Relaxed surfaces of ScAsTe3 (Pnma)

Miller indices refer to the conventional cell with roughly a = 10.3 Å, b = 4.1 Å, c = 14.4 Å. A slab's termination, or an adsorbate's site, needn't be the most stable one. Unless it was free, the lattice is the bulk crystal's, which may come from another functional.

A (001) slab (4 As, 4 Sc and 12 Te atoms), relaxed in r2SCAN+rVV10:
20
Lattice="4.0784 0 0 0 10.5853 0 0 0 27.837" pbc="T T F"
Te 3.059 7.213 7.388
Te 1.02 10.576 8.41
As 1.02 5.881 8.627
Sc 3.059 9.036 9.722
Te 3.059 3.617 9.911
Sc 1.02 1.575 10.742
Te 1.02 7.156 10.927
Te 3.059 0.089 12.093
As 3.059 4.67 12.364
Te 1.02 3.114 13.274
Te 1.02 8.407 14.563
As 3.059 9.963 15.473
Te 3.059 5.381 15.744
Te 1.02 1.863 16.91
Sc 1.02 6.868 17.095
Te 3.059 8.91 17.926
Sc 3.059 3.743 18.115
As 1.02 0.588 19.21
Te 1.02 5.283 19.427
Te 3.059 1.921 20.449

A (103) slab (12 As, 12 Sc and 36 Te atoms), relaxed in r2SCAN+rVV10 with the first 36 atoms held:
60
Lattice="4.0784 0 0 0 34.8265 0 0 0 31.4761" pbc="T T F"
Te 3.059 7.945 11.796
As 1.02 6.167 12.11
Te 3.059 3.481 12.348
Sc 1.02 1.278 12.442
Te 3.059 13.33 12.727
Te 1.02 16.548 13
Te 3.059 34.197 13.106
Te 3.059 20.437 13.364
Te 1.02 24.042 13.766
Te 1.02 10.282 14.024
Te 3.059 27.931 14.13
Te 1.02 31.148 14.403
Sc 3.059 8.374 14.688
Te 1.02 6.171 14.782
As 3.059 3.485 15.02
Te 1.02 1.707 15.334
As 1.02 22.039 15.534
Sc 3.059 25.432 15.477
As 3.059 32.091 15.942
Sc 1.02 28.698 15.999
Te 3.059 17.597 16.142
As 1.02 15.819 16.456
Te 3.059 13.133 16.694
Sc 1.02 10.93 16.788
Te 3.059 22.982 17.073
Te 1.02 26.2 17.346
Te 3.059 9.022 17.452
Te 3.059 30.089 17.71
Te 1.02 33.694 18.112
Te 1.02 19.934 18.37
Te 3.059 2.756 18.476
Te 1.02 5.974 18.749
Sc 3.059 18.026 19.034
Te 1.02 15.823 19.128
As 3.059 13.137 19.366
Te 1.02 11.359 19.68
Te 3.059 32.915 7.385
As 1.02 31.27 8.058
Te 1.02 14.421 9.438
Te 1.02 0.803 9.655
Te 3.059 18.276 9.721
Te 1.02 21.638 10.079
Sc 3.059 33.694 10.287
Te 1.02 31.544 10.641
Sc 3.059 15.803 11.091
As 1.02 12.46 11.177
Sc 1.02 19.057 11.573
As 3.059 22.461 11.695
As 1.02 31.67 19.781
Sc 3.059 0.247 19.903
As 3.059 6.844 20.299
Sc 1.02 3.501 20.385
Te 3.059 22.586 20.835
Sc 1.02 20.437 21.189
Te 3.059 32.492 21.397
Te 1.02 1.028 21.755
Te 3.059 18.501 21.821
Te 3.059 4.883 22.038
As 3.059 22.861 23.418
Te 1.02 21.216 24.091

A (102) slab (8 As, 8 Sc and 24 Te atoms), relaxed in r2SCAN+rVV10 with the first 21 atoms held:
40
Lattice="4.0784 0 0 0 25.5468 0 0 0 30.4197" pbc="T T F"
Te 1.02 14.516 12.129
Sc 1.02 1.081 12.877
Te 3.059 3.268 13.159
Te 3.059 18.286 13.15
Te 3.059 24.635 13.207
As 1.02 5.955 13.382
Te 3.059 7.761 13.375
As 1.02 12.241 13.531
Te 1.02 21.41 13.966
Sc 3.059 15.595 14.052
Sc 1.02 18.724 15.122
Te 3.059 12.909 15.209
As 3.059 22.077 15.644
Te 1.02 1.011 15.8
As 3.059 2.817 15.793
Te 1.02 5.505 16.015
Te 1.02 9.684 15.968
Te 1.02 16.033 16.024
Sc 3.059 7.691 16.298
Te 3.059 19.803 17.045
Te 1.02 23.288 18.054
Te 3.059 24.342 7.352
As 1.02 22.606 7.74
Te 1.02 1.089 10.051
Te 1.02 22.443 10.332
Sc 3.059 24.619 10.344
Sc 1.02 9.836 18.815
Te 3.059 11.998 18.838
Te 3.059 1.278 19.069
Te 3.059 7.83 19.128
As 1.02 20.964 19.294
Te 1.02 4.371 19.68
Sc 3.059 24.172 20.119
Sc 1.02 1.751 21.066
Te 3.059 21.374 21.065
As 3.059 5.1 21.311
As 3.059 11.797 21.435
Te 1.02 10.071 21.814
Te 1.02 24.663 22.069
Te 3.059 2.958 22.843

A (101) slab (8 As, 8 Sc and 24 Te atoms), relaxed in r2SCAN+rVV10 with the first 20 atoms held:
40
Lattice="4.0784 0 0 0 17.7902 0 0 0 33.1432" pbc="T T F"
Te 1.02 13.11 13.147
Te 1.02 7.355 13.298
Sc 1.02 10.193 13.344
Te 3.059 16.403 13.505
Sc 1.02 0.602 13.858
Te 3.059 2.57 14.853
As 3.059 13.181 14.952
Te 3.059 10.569 15.516
As 1.02 5.03 15.958
Te 3.059 6.735 16.552
Te 1.02 17.353 16.591
As 3.059 1.268 17.186
Te 1.02 13.519 17.627
As 1.02 10.908 18.192
Te 1.02 3.728 18.29
Sc 3.059 5.696 19.285
Te 1.02 7.685 19.638
Sc 3.059 13.896 19.8
Te 3.059 16.734 19.846
Te 3.059 10.979 19.996
As 1.02 16.181 7.646
Te 3.059 0.152 7.861
Te 1.02 7.207 9.169
As 1.02 4.655 9.824
Te 1.02 15.128 10.026
Sc 3.059 17.166 10.765
Te 1.02 1.371 11.117
Sc 3.059 7.672 11.261
Te 3.059 10.486 11.316
Te 3.059 4.744 11.603
Te 1.02 1.554 21.54
Te 1.02 13.602 21.828
Sc 1.02 16.416 21.882
Te 3.059 4.928 22.026
Sc 1.02 6.923 22.378
Te 3.059 8.961 23.117
As 3.059 1.643 23.319
Te 3.059 16.881 23.974
Te 1.02 6.146 25.283
As 3.059 7.907 25.498
